Relaxed structures: Fm-3m PbSe(111) on P-3m1 La2O3(0001)

6 cells of PbSe(111) on 8 of La2O3(0001), with [11-2] along [11-20]; the film is strained by +4.3% and +4.3% in the plane and −5.3% along its normal. The learned potential PET-MAD placed the film on the substrate, for up to three pairs of terminations. DFT then relaxed up to 6 Å on each side of the interface, with the rest of the substrate held and the rest of the film rigid, and the same atoms of each slab alone.

The strained slab of Fm-3m PbSe(111) alone (42 Pb and 42 Se atoms), relaxed in r2SCAN+rVV10:
84
Lattice="7.8482 0 0 0 13.5935 0 0 0 38.4" pbc="T T F"
Pb 6.205 4.304 7.706
Pb 6.205 8.836 7.705
Pb 6.205 13.367 7.705
Se 7.465 2.039 9.007
Se 7.465 6.571 9.007
Se 7.465 11.101 9.007
Se 3.869 4.304 9.116
Se 3.87 8.835 9.116
Se 3.87 13.366 9.116
Pb 4.939 2.039 10.72
Pb 4.939 6.57 10.72
Pb 4.939 11.102 10.72
Pb 1.03 4.302 10.843
Pb 1.03 8.833 10.843
Pb 1.03 13.364 10.843
Se 2.304 2.037 12.43
Se 2.304 6.568 12.43
Se 2.304 11.099 12.43
Se 6.438 4.302 12.493
Se 6.438 8.833 12.493
Se 6.438 13.364 12.493
Pb 7.622 2.035 14.157
Pb 3.698 4.3 14.157
Pb 7.622 6.566 14.157
Pb 3.698 8.832 14.157
Pb 7.622 11.097 14.157
Pb 3.698 13.363 14.157
Se 5.006 2.035 15.837
Se 1.082 4.3 15.837
Se 5.006 6.566 15.837
Se 1.082 8.832 15.837
Se 5.006 11.097 15.837
Se 1.082 13.363 15.837
Pb 2.39 2.035 17.517
Pb 6.314 4.3 17.517
Pb 2.39 6.566 17.517
Pb 6.314 8.832 17.517
Pb 2.39 11.097 17.517
Pb 6.314 13.363 17.517
Se 7.622 2.035 19.198
Se 3.698 4.3 19.198
Se 7.622 6.566 19.198
Se 3.698 8.832 19.198
Se 7.622 11.097 19.198
Se 3.698 13.363 19.198
Pb 5.006 2.035 20.878
Pb 1.082 4.3 20.878
Pb 5.006 6.566 20.878
Pb 1.082 8.832 20.878
Pb 5.006 11.097 20.878
Pb 1.082 13.363 20.878
Se 2.39 2.035 22.558
Se 6.314 4.3 22.558
Se 2.39 6.566 22.558
Se 6.314 8.832 22.558
Se 2.39 11.097 22.558
Se 6.314 13.363 22.558
Pb 7.622 2.035 24.239
Pb 3.698 4.3 24.239
Pb 7.622 6.566 24.239
Pb 3.698 8.832 24.239
Pb 7.622 11.097 24.239
Pb 3.698 13.363 24.239
Se 4.878 2.034 25.904
Se 4.878 6.566 25.904
Se 4.878 11.097 25.904
Se 1.199 4.299 25.973
Se 1.199 8.83 25.973
Se 1.199 13.361 25.973
Pb 2.439 2.035 27.585
Pb 2.439 6.566 27.585
Pb 2.439 11.098 27.585
Pb 6.37 4.298 27.684
Pb 6.37 8.829 27.684
Pb 6.37 13.36 27.684
Se 7.437 2.034 29.286
Se 7.437 6.565 29.286
Se 7.437 11.096 29.286
Se 3.901 4.299 29.408
Se 3.901 8.83 29.408
Se 3.901 13.361 29.408
Pb 5.134 2.035 30.756
Pb 5.134 6.567 30.756
Pb 5.134 11.098 30.756
